Relaxed surfaces of Tm4B3C4 (P-1)

Miller indices refer to the conventional cell with roughly a = 3.4 Å, b = 3.5 Å, c = 11.8 Å, alpha = 92.7°, beta = 96.3°, gamma = 90.1°. A slab's termination, or an adsorbate's site, needn't be the most stable one. Unless it was free, the lattice is the bulk crystal's, which may come from another functional.

A (11-1) slab (15 B, 20 C and 20 Tm atoms), relaxed in r2SCAN:
55
Lattice="4.9305 0 0 -1.8099 11.7563 0 0 0 26.2268" pbc="T T F"
C -0.256 4.099 7.841
Tm 2.219 4.153 7.924
C 2.242 1.731 7.985
B -0.425 5.498 8.021
B 2.541 0.289 8.08
Tm -0.215 1.832 8.09
C 1.127 10.652 8.301
Tm -1.363 10.303 8.409
C 3.509 8.136 8.643
Tm 1.045 7.89 8.685
B 3.479 6.637 8.758
B 2.232 5.775 10.143
C 2.275 4.267 10.271
Tm -0.17 4.475 10.37
C -0.179 1.855 10.473
Tm 2.298 2.053 10.508
B 0.142 0.436 10.628
Tm 1.117 10.536 10.806
C -1.329 10.779 10.767
C 1.088 8.329 11.036
Tm 3.563 8.095 11.088
B 1.1 6.827 11.191
B -0.141 6.018 12.599
Tm 2.345 4.737 12.727
C -0.12 4.513 12.757
C 2.338 2.093 12.979
Tm -0.112 2.308 12.983
B 2.661 0.675 13.113
Tm -1.306 10.799 13.244
C 1.174 11.014 13.247
Tm 1.167 8.37 13.5
C -1.298 8.594 13.47
B 3.653 7.089 13.628
B 2.411 6.28 15.036
Tm -0.051 5.012 15.138
C 2.424 4.778 15.191
Tm 2.395 2.571 15.421
C -0.089 2.328 15.46
B 0.249 0.914 15.598
Tm 1.214 11.054 15.719
C -1.239 11.252 15.753
Tm -1.248 8.632 15.857
C 1.237 8.84 15.956
B 1.28 7.332 16.084
Tm 2.467 5.217 17.542
B 0.033 6.47 17.469
C 0.003 4.971 17.583
Tm -0.056 2.804 17.817
C 2.385 2.455 17.925
B 2.781 1.062 18.146
Tm -1.203 11.275 18.137
B -0.994 7.609 18.206
C 1.27 11.376 18.241
Tm 1.293 8.954 18.303
C -1.162 9.008 18.386

A (110) slab (15 B, 20 C and 20 Tm atoms), relaxed in r2SCAN:
55
Lattice="4.9305 0 0 0.5901 11.7886 0 0 0 26.1909" pbc="T T F"
C 1.009 7.566 7.873
B 0.797 6.17 8.038
Tm 3.473 7.534 7.955
C 3.523 9.966 8.051
B 3.208 11.409 8.074
C 2.222 1.023 8.217
Tm 1.052 9.842 8.171
Tm 4.71 1.371 8.308
C 4.674 3.533 8.588
Tm 2.21 3.768 8.64
B 4.664 5.035 8.752
B 3.466 5.863 10.136
C 3.509 7.371 10.299
Tm 1.066 7.152 10.396
Tm 3.525 9.579 10.582
C 1.081 9.79 10.55
B 0.741 11.211 10.617
C 4.735 0.837 10.658
Tm 2.287 1.086 10.706
C 2.262 3.294 10.981
Tm 4.735 3.527 11.04
B 2.283 4.793 11.174
B 1.08 5.573 12.585
Tm 3.572 6.853 12.745
C 1.106 7.075 12.784
Tm 1.103 9.278 13.047
C 2.321 0.552 13.139
Tm 4.809 0.777 13.144
C 3.591 9.503 13.052
B 3.251 10.922 13.095
C 4.806 2.98 13.407
Tm 2.34 3.202 13.446
B 4.832 4.482 13.606
B 3.629 5.262 15.017
Tm 1.177 6.528 15.151
C 3.65 6.761 15.21
Tm 3.625 8.969 15.485
C 1.177 9.218 15.533
C 4.831 0.265 15.641
Tm 2.387 0.475 15.608
B 0.831 10.633 15.574
Tm 4.846 2.903 15.795
C 2.403 2.684 15.892
B 2.446 4.192 16.054
B 1.248 5.02 17.438
Tm 3.702 6.287 17.551
C 1.238 6.522 17.603
Tm 1.202 8.684 17.883
Tm 4.86 0.213 18.02
C 3.69 9.032 17.974
C 2.389 0.089 18.14
B 3.294 10.434 18.117
Tm 2.439 2.521 18.236
B 5.115 3.885 18.152
C 4.903 2.489 18.318

A (-111) slab (15 B, 20 C and 20 Tm atoms), relaxed in r2SCAN:
55
Lattice="4.9221 0 0 1.0273 11.8504 0 0 0 26.0975" pbc="T T F"
C 2.333 4.002 7.898
B 4.859 0.12 8.026
Tm 4.791 4.041 7.971
B 2.542 5.405 8.014
C 4.744 1.599 8.118
C 1.1 10.506 8.081
Tm 2.279 1.736 8.242
Tm 3.559 10.209 8.155
C 3.584 8.065 8.502
Tm 1.125 7.845 8.554
B 3.594 6.567 8.698
B 4.796 5.776 10.112
C 4.752 4.272 10.311
Tm 2.27 4.491 10.403
Tm 1.064 10.569 10.55
C 3.528 10.808 10.496
B 2.378 0.408 10.577
C 2.253 1.869 10.622
Tm 4.722 2.075 10.651
Tm 3.529 8.139 10.948
C 1.076 8.367 10.89
B 1.052 6.873 11.116
B 2.257 6.129 12.556
Tm 4.688 4.848 12.747
C 2.227 4.633 12.792
B 4.791 0.764 13.049
Tm 3.47 10.942 12.988
C 1.017 11.159 12.978
C 4.671 2.22 13.119
Tm 2.218 2.437 13.11
C 3.461 8.746 13.305
Tm 1 8.531 13.351
B 3.431 7.25 13.541
B 4.636 6.506 14.982
Tm 2.159 5.24 15.149
C 4.612 5.012 15.208
Tm 5.888 11.304 15.447
B 2.283 1.121 15.521
Tm 4.624 2.81 15.548
C 3.435 11.51 15.476
C 2.16 2.571 15.602
Tm 3.418 8.888 15.695
C 0.937 9.107 15.786
B 0.892 7.603 15.985
B 2.094 6.812 17.399
Tm 4.563 5.534 17.543
C 2.104 5.314 17.595
Tm 2.129 3.17 17.942
Tm 3.409 11.643 17.855
C 4.588 2.873 18.016
C 5.866 11.78 17.98
B 4.724 1.409 18.072
B 3.146 7.974 18.084
Tm 0.897 9.338 18.126
C 3.355 9.377 18.199
